Relaxed structures: I4/mmm Ca4Sb2O(001) on I-42d AgAlTe2(101)

4 cells of Ca4Sb2O(001) on 2 of AgAlTe2(101), with [1-10] along [010]; the film is strained by +2.7% and −4.2% in the plane and +0.7% along its normal. The learned potential PET-MAD placed the film on the substrate, for up to three pairs of terminations. DFT then relaxed up to 6 Å on each side of the interface, with the rest of the substrate held and the rest of the film rigid, and the same atoms of each slab alone.

The interface (16 Ag, 16 Al, 48 Ca, 12 O, 24 Sb and 32 Te atoms), relaxed in r2SCAN+rVV10:
148
Lattice="6.3378 0 0 0 13.5972 0 0 0 60.48" pbc="T T F"
Te 1.656 1.178 7.806
Te 4.825 7.977 7.806
Te 1.634 5.383 8.764
Te 4.803 12.182 8.764
Al 2.753 3.091 9.058
Al 5.922 9.889 9.058
Al 0.004 0.51 9.682
Al 3.173 7.308 9.682
Te 4.884 2.64 10.412
Te 1.715 9.439 10.412
Ag 0.147 4.862 11.06
Ag 3.316 11.66 11.06
Te 4.602 6.777 11.832
Te 1.433 13.576 11.832
Ag 3.149 2.061 12.511
Ag 6.318 8.859 12.511
Te 1.584 4.203 13.353
Te 4.753 11.002 13.353
Al 3.169 6.212 13.941
Al 0 13.011 13.941
Te 4.882 1.482 14.642
Te 1.713 8.281 14.642
Al 0 3.551 15.342
Al 3.169 10.35 15.342
Te 4.753 5.56 15.93
Te 1.584 12.359 15.93
Ag 3.169 0.89 16.744
Ag 0 7.689 16.744
Te 1.456 2.959 17.445
Te 4.625 9.758 17.445
Ag 3.169 5.028 18.146
Ag 0 11.827 18.146
Te 4.753 0.359 18.961
Te 1.584 7.157 18.961
Al 0 2.368 19.548
Al 3.169 9.166 19.548
Te 4.882 4.436 20.249
Te 1.713 11.235 20.249
Al 0 6.505 20.95
Al 3.169 13.304 20.95
Te 1.584 1.716 21.537
Te 4.753 8.514 21.537
Ag 3.169 3.845 22.351
Ag 0 10.643 22.351
Te 1.456 5.913 23.052
Te 4.625 12.712 23.052
Ag 0 1.184 23.753
Ag 3.169 7.982 23.753
Te 4.855 3.383 24.458
Te 1.559 10.129 24.532
Al 0.022 5.408 25.192
Al 3.164 12.096 25.167
Te 1.77 0.628 25.827
Te 4.801 7.379 25.973
Al 3.229 2.768 26.388
Al 0.021 9.436 26.538
Te 1.848 4.912 27.038
Te 4.628 11.361 27.266
Ag 5.931 0.16 27.375
Te 4.554 2.23 28.496
Ag 3.655 6.949 28.556
Te 1.406 8.772 28.565
Ag 0.296 3.964 29.004
Ag 5.126 8.994 29.916
Ca 2.948 11.166 30.215
Ca 3.377 3.664 31.037
Ca 0.065 0.471 31.183
Ca 0.382 6.886 31.157
Sb 3.513 7.043 31.377
Sb 0.058 10.834 31.53
Sb 3.238 0.39 31.607
Sb 0.235 3.754 31.684
O 0.248 7.189 33.611
Ca 1.775 8.952 33.739
Ca 4.93 8.957 33.672
Ca 4.971 5.486 33.824
Ca 1.715 12.266 33.839
Ca 4.84 12.291 33.843
O 0.137 0.406 33.85
Ca 1.769 2.059 33.865
Ca 4.9 2.072 33.87
O 3.37 3.797 33.899
Ca 1.826 5.477 33.865
O 3.322 10.567 34.105
Sb 3.344 0.392 36.073
Sb 0.175 3.791 36.073
Sb 3.344 7.19 36.073
Sb 0.175 10.59 36.073
Ca 0.175 0.392 36.512
Ca 3.344 3.791 36.512
Ca 0.175 7.191 36.512
Ca 3.344 10.59 36.512
Ca 3.343 0.394 39.257
Ca 0.174 3.793 39.257
Ca 3.343 7.192 39.257
Ca 0.174 10.592 39.257
Sb 0.174 0.392 39.698
Sb 3.343 3.792 39.698
Sb 0.174 7.191 39.698
Sb 3.343 10.59 39.698
O 3.343 0.394 41.976
Ca 1.758 2.091 41.976
Ca 4.929 2.092 41.975
O 0.174 3.793 41.976
Ca 1.76 5.491 41.975
Ca 4.927 5.49 41.976
O 3.343 7.193 41.976
Ca 1.758 8.89 41.976
Ca 4.929 8.891 41.975
O 0.174 10.592 41.976
Ca 1.76 12.29 41.975
Ca 4.927 12.289 41.976
Sb 0.175 0.392 44.254
Sb 3.344 3.791 44.254
Sb 0.175 7.19 44.254
Sb 3.344 10.59 44.254
Ca 3.344 0.392 44.693
Ca 0.175 3.791 44.693
Ca 3.344 7.191 44.693
Ca 0.175 10.59 44.693
Ca 0.174 0.394 47.438
Ca 3.343 3.793 47.438
Ca 0.174 7.192 47.438
Ca 3.343 10.592 47.438
Sb 3.343 0.392 47.879
Sb 0.174 3.792 47.879
Sb 3.343 7.191 47.879
Sb 0.174 10.59 47.879
O 0.174 0.392 50.225
Ca 1.76 2.09 50.161
Ca 4.928 2.091 50.161
O 3.343 3.792 50.225
Ca 1.759 5.49 50.161
Ca 4.928 5.489 50.161
O 0.174 7.191 50.225
Ca 1.76 8.889 50.161
Ca 4.928 8.889 50.161
O 3.343 10.59 50.225
Ca 1.759 12.288 50.161
Ca 4.928 12.288 50.161
Sb 3.343 0.392 52.463
Sb 0.174 3.791 52.463
Sb 3.343 7.19 52.463
Sb 0.174 10.59 52.463
Ca 0.175 0.392 52.712
Ca 3.344 3.792 52.712
Ca 0.175 7.191 52.712
Ca 3.344 10.59 52.712

The strained slab of I4/mmm Ca4Sb2O(001) alone (48 Ca, 12 O and 24 Sb atoms), relaxed in r2SCAN+rVV10:
84
Lattice="6.3378 0 0 0 13.5972 0 0 0 34.56" pbc="T T F"
Ca 0.156 0.409 6.543
Ca 3.325 3.808 6.541
Ca 0.155 7.211 6.538
Ca 3.327 10.611 6.543
Sb 3.324 0.409 6.791
Sb 0.155 3.808 6.789
Sb 3.324 7.211 6.79
Sb 0.155 10.608 6.79
O 0.156 0.41 9.026
O 3.325 3.809 9.022
O 0.155 7.208 9.024
O 3.325 10.609 9.028
Ca 1.743 2.108 9.093
Ca 4.91 2.108 9.093
Ca 1.741 5.508 9.092
Ca 4.911 5.508 9.092
Ca 1.74 8.906 9.091
Ca 4.908 8.907 9.094
Ca 1.741 12.306 9.095
Ca 4.912 12.307 9.096
Sb 3.324 0.411 11.383
Sb 0.155 3.81 11.383
Sb 3.324 7.209 11.383
Sb 0.155 10.609 11.383
Ca 0.155 0.411 11.822
Ca 3.324 3.81 11.822
Ca 0.155 7.21 11.822
Ca 3.324 10.609 11.822
Ca 3.324 0.413 14.567
Ca 0.155 3.812 14.567
Ca 3.324 7.212 14.567
Ca 0.155 10.611 14.567
Sb 0.155 0.411 15.008
Sb 3.323 3.811 15.008
Sb 0.155 7.21 15.008
Sb 3.323 10.609 15.008
O 3.323 0.413 17.286
Ca 1.738 2.11 17.286
Ca 4.91 2.111 17.285
O 0.154 3.812 17.286
Ca 1.741 5.511 17.285
Ca 4.907 5.51 17.286
O 3.323 7.212 17.286
Ca 1.738 8.909 17.286
Ca 4.91 8.91 17.285
O 0.154 10.611 17.286
Ca 1.741 12.309 17.285
Ca 4.907 12.308 17.286
Sb 0.155 0.411 19.564
Sb 3.324 3.81 19.564
Sb 0.155 7.209 19.564
Sb 3.324 10.609 19.564
Ca 3.324 0.411 20.003
Ca 0.155 3.81 20.003
Ca 3.324 7.21 20.003
Ca 0.155 10.609 20.003
Ca 0.155 0.413 22.748
Ca 3.324 3.812 22.748
Ca 0.155 7.212 22.748
Ca 3.324 10.611 22.748
Sb 3.323 0.411 23.189
Sb 0.155 3.811 23.189
Sb 3.323 7.21 23.189
Sb 0.155 10.609 23.189
O 0.155 0.411 25.535
Ca 1.74 2.109 25.471
Ca 4.908 2.11 25.471
O 3.324 3.811 25.535
Ca 1.74 5.509 25.471
Ca 4.909 5.509 25.471
O 0.155 7.21 25.535
Ca 1.74 8.908 25.471
Ca 4.908 8.908 25.471
O 3.324 10.609 25.535
Ca 1.74 12.307 25.471
Ca 4.909 12.307 25.471
Sb 3.323 0.411 27.773
Sb 0.154 3.81 27.773
Sb 3.323 7.209 27.773
Sb 0.154 10.609 27.773
Ca 0.155 0.411 28.021
Ca 3.324 3.811 28.021
Ca 0.155 7.21 28.021
Ca 3.324 10.609 28.021

The interface (16 Ag, 16 Al, 48 Ca, 12 O, 24 Sb and 32 Te atoms), relaxed in r2SCAN+rVV10:
148
Lattice="6.3378 0 0 0 13.5972 0 0 0 60.48" pbc="T T F"
Te 4.115 3.923 7.737
Te 0.946 10.721 7.737
Ag 6.101 2.425 8.555
Ag 2.933 9.223 8.555
Ag 5.958 5.281 9.207
Ag 2.79 12.079 9.207
Te 1.749 1.103 9.667
Te 4.918 7.901 9.667
Al 3.259 3.264 10.084
Al 0.09 10.063 10.084
Te 1.759 5.293 10.907
Te 4.928 12.092 10.907
Al 0.016 0.611 11.586
Al 3.185 7.41 11.586
Te 4.763 2.606 12.157
Te 1.594 9.405 12.157
Ag 0 4.735 12.989
Ag 3.169 11.534 12.989
Te 1.456 0.005 13.689
Te 4.625 6.804 13.689
Ag 3.169 2.074 14.39
Ag 0 8.873 14.39
Te 1.584 4.203 15.205
Te 4.753 11.002 15.205
Al 3.169 6.212 15.792
Al 0 13.011 15.792
Te 4.882 1.482 16.493
Te 1.713 8.281 16.493
Al 0 3.551 17.194
Al 3.169 10.35 17.194
Te 4.753 5.56 17.781
Te 1.584 12.359 17.781
Ag 3.169 0.89 18.596
Ag 0 7.689 18.596
Te 1.456 2.959 19.297
Te 4.625 9.758 19.297
Ag 3.169 5.028 19.998
Ag 0 11.827 19.998
Te 4.753 0.359 20.812
Te 1.584 7.157 20.812
Al 0 2.368 21.399
Al 3.169 9.166 21.399
Te 4.882 4.436 22.1
Te 1.713 11.235 22.1
Al 0 6.505 22.801
Al 3.169 13.304 22.801
Te 1.584 1.716 23.388
Te 4.753 8.514 23.388
Ag 0.011 10.641 24.283
Ag 3.232 3.781 24.358
Te 1.549 6.005 24.821
Te 4.66 12.805 24.895
Ag 0.297 1.135 25.779
Ag 3.348 8.023 25.763
Te 4.974 3.229 26.452
Te 1.582 10.027 26.511
Al 2.365 2.854 26.874
Al 0.057 5.43 26.897
Al 3.109 12.124 26.895
Te 1.816 0.537 28.034
Te 4.972 7.327 27.951
Te 2.014 4.835 28.522
Al 0.03 9.484 28.657
Te 4.7 11.446 28.797
Ca 6.286 6.083 30.858
Ca 6.29 13.324 30.878
Ca 3.073 2.858 30.995
Ca 3.273 9.741 31.222
Sb 0.144 9.557 31.395
Sb 6.249 2.874 31.556
Sb 3.148 6.266 31.597
Sb 3.103 13.179 31.643
O 3.207 9.702 33.644
Ca 1.55 4.578 33.848
Ca 1.602 7.933 33.807
Ca 4.769 7.943 33.818
Ca 1.578 11.439 33.797
Ca 4.744 11.454 33.845
Ca 1.535 1.218 33.872
Ca 4.716 1.214 33.867
Ca 4.728 4.575 33.851
O 3.132 2.901 33.996
O 6.325 6.289 33.995
O 6.315 13.084 33.992
Sb 6.324 2.894 36.085
Sb 3.155 6.293 36.085
Sb 6.324 9.692 36.085
Sb 3.155 13.092 36.085
Ca 3.154 2.894 36.524
Ca 6.323 6.293 36.524
Ca 3.154 9.693 36.524
Ca 6.323 13.092 36.524
Ca 6.323 2.896 39.27
Ca 3.154 6.295 39.27
Ca 6.323 9.694 39.27
Ca 3.154 13.094 39.27
Sb 3.154 2.894 39.71
Sb 6.323 6.294 39.71
Sb 3.154 9.693 39.71
Sb 6.323 13.092 39.71
Ca 1.569 1.194 41.988
Ca 4.74 1.195 41.988
O 6.323 2.896 41.988
Ca 1.571 4.594 41.988
Ca 4.738 4.593 41.988
O 3.154 6.295 41.988
Ca 1.569 7.993 41.988
Ca 4.74 7.993 41.988
O 6.323 9.695 41.988
Ca 1.571 11.393 41.988
Ca 4.738 11.392 41.988
O 3.154 13.094 41.988
Sb 3.155 2.894 44.266
Sb 6.324 6.293 44.266
Sb 3.155 9.692 44.266
Sb 6.324 13.092 44.266
Ca 6.323 2.894 44.705
Ca 3.154 6.293 44.705
Ca 6.323 9.693 44.705
Ca 3.154 13.092 44.705
Ca 3.154 2.896 47.45
Ca 6.323 6.295 47.45
Ca 3.154 9.694 47.45
Ca 6.323 13.094 47.45
Sb 6.323 2.894 47.891
Sb 3.154 6.294 47.891
Sb 6.323 9.693 47.891
Sb 3.154 13.092 47.891
Ca 1.571 1.193 50.173
Ca 4.739 1.193 50.173
O 3.154 2.894 50.237
Ca 1.57 4.593 50.173
Ca 4.739 4.592 50.173
O 6.323 6.294 50.237
Ca 1.571 7.991 50.173
Ca 4.739 7.992 50.173
O 3.154 9.693 50.237
Ca 1.57 11.391 50.173
Ca 4.739 11.391 50.173
O 6.323 13.092 50.237
Sb 6.322 2.894 52.475
Sb 3.154 6.293 52.475
Sb 6.322 9.692 52.475
Sb 3.154 13.092 52.475
Ca 3.155 2.894 52.724
Ca 6.323 6.294 52.724
Ca 3.155 9.693 52.724
Ca 6.323 13.092 52.724
